Relaxed surfaces of Zn4SeS3 (P-43m)

Miller indices refer to the conventional cell with roughly a = 5.5 Å. A slab's termination, or an adsorbate's site, needn't be the most stable one. Unless it was free, the lattice is the bulk crystal's, which may come from another functional.

A (110) slab (9 S, 3 Se and 12 Zn atoms), relaxed in r2SCAN with the first 8 atoms held:
24
Lattice="5.4585 0 0 0 7.7195 0 0 0 23.6385" pbc="T T F"
Zn 1.399 3.86 10.83
Zn 1.399 0 10.928
S 2.729 1.93 10.879
S 2.729 5.79 10.879
S 0 0 12.809
Zn 4.059 1.881 12.809
Se 0 3.86 12.809
Zn 4.059 5.839 12.809
S 2.803 1.969 6.927
S 2.803 5.75 6.927
Zn 1.817 0 7.409
Zn 1.687 3.86 7.458
Se 5.442 0 8.94
Zn 4.031 1.984 8.893
Zn 4.031 5.735 8.893
S 5.434 3.86 8.964
S 2.697 1.915 14.714
S 2.697 5.804 14.714
Zn 1.325 0 14.797
Zn 1.384 3.86 14.855
Zn 4.428 1.958 16.197
Zn 4.428 5.762 16.197
S 0.048 3.86 16.745
Se 0.096 0 16.9
